Relaxed structures: In0.6875Ga0.3125As0.25P0.75/In0.5625Al0.4375As on InP(001)

Each layer is strained to the substrate's lattice, and an alloy is one quasirandom cell.

A superlattice of the two layers (Al11As31Ga6In31P17), relaxed in r2SCAN:
96
Lattice="8.3226 0 0 0 8.3226 0 0 0 34.8276" pbc="T T T"
In 4.191 4.186 0.655
In 8.31 4.2 0.712
In 4.194 8.298 0.725
In 8.301 8.283 0.697
P 6.223 4.17 2.141
P 6.251 0.001 2.202
As 2.121 4.243 2.243
As 2.085 8.241 2.284
In 6.223 2.116 3.631
In 6.186 6.219 3.616
Ga 2.159 6.223 3.693
In 2.108 2.1 3.763
As 0.083 6.138 5.008
P 8.281 2.195 5.126
P 4.097 6.234 5.101
P 4.213 2.084 5.209
In 8.268 0.007 6.428
Ga 4.17 4.189 6.434
Ga 4.213 8.289 6.412
Ga 8.314 4.16 6.453
P 2.083 4.156 7.678
P 6.238 4.264 7.737
As 2.183 0.009 7.766
P 6.134 8.216 7.821
Ga 6.217 6.218 9.143
In 2.097 2.148 9.227
In 6.217 2.102 9.161
In 2.089 6.179 9.211
P 4.282 6.206 10.544
P 8.191 6.238 10.517
P 8.307 2.079 10.638
P 4.172 2.105 10.663
In 4.203 8.286 12.023
In 4.218 4.189 12.087
In 8.263 4.197 12.053
In 8.277 8.28 12.068
P 6.215 0.013 13.554
P 6.246 4.144 13.572
As 2.077 4.269 13.586
As 2.107 8.211 13.596
In 6.22 2.079 15.044
In 6.181 6.241 14.979
In 2.097 2.087 15.054
Ga 2.143 6.23 15.054
As 0.073 6.258 16.375
P 8.316 2.056 16.479
P 4.086 6.153 16.46
P 4.16 2.166 16.563
Al 4.153 4.184 17.842
In 8.31 4.149 17.897
In 4.154 8.292 17.913
In 8.314 0.002 17.959
As 2.184 4.248 19.307
As 6.121 4.174 19.349
As 2.086 8.241 19.496
As 6.221 8.321 19.531
Al 6.212 2.141 20.785
Al 2.094 6.183 20.803
Al 6.221 6.19 20.786
In 2.105 2.144 20.864
As 8.312 6.124 22.127
As 8.19 2.19 22.245
As 4.165 6.134 22.157
As 4.293 2.181 22.295
Al 4.198 4.199 23.668
Al 8.282 4.194 23.654
In 4.202 8.278 23.667
In 8.274 8.283 23.657
As 2.079 4.168 24.944
As 6.241 4.283 25.071
As 2.085 0.006 25.16
As 6.23 8.22 25.29
In 2.107 2.155 26.625
In 6.224 2.152 26.63
In 2.106 6.181 26.628
Al 6.228 6.185 26.632
As 8.218 6.204 28.034
As 4.279 6.112 28.127
As 0.006 2.106 28.153
As 4.166 2.204 28.244
In 4.207 8.286 29.615
In 8.283 8.278 29.613
Al 4.204 4.195 29.673
In 8.287 4.196 29.687
As 2.185 4.286 31.077
As 2.081 8.205 31.12
As 6.143 4.16 31.21
As 6.248 0.005 31.254
In 2.092 2.091 32.521
Al 6.237 2.089 32.587
Al 2.102 6.237 32.558
Al 6.232 6.238 32.564
As 0.005 6.228 33.882
As 4.168 6.264 33.906
As 4.246 2.061 33.995
As 8.248 2.093 33.996
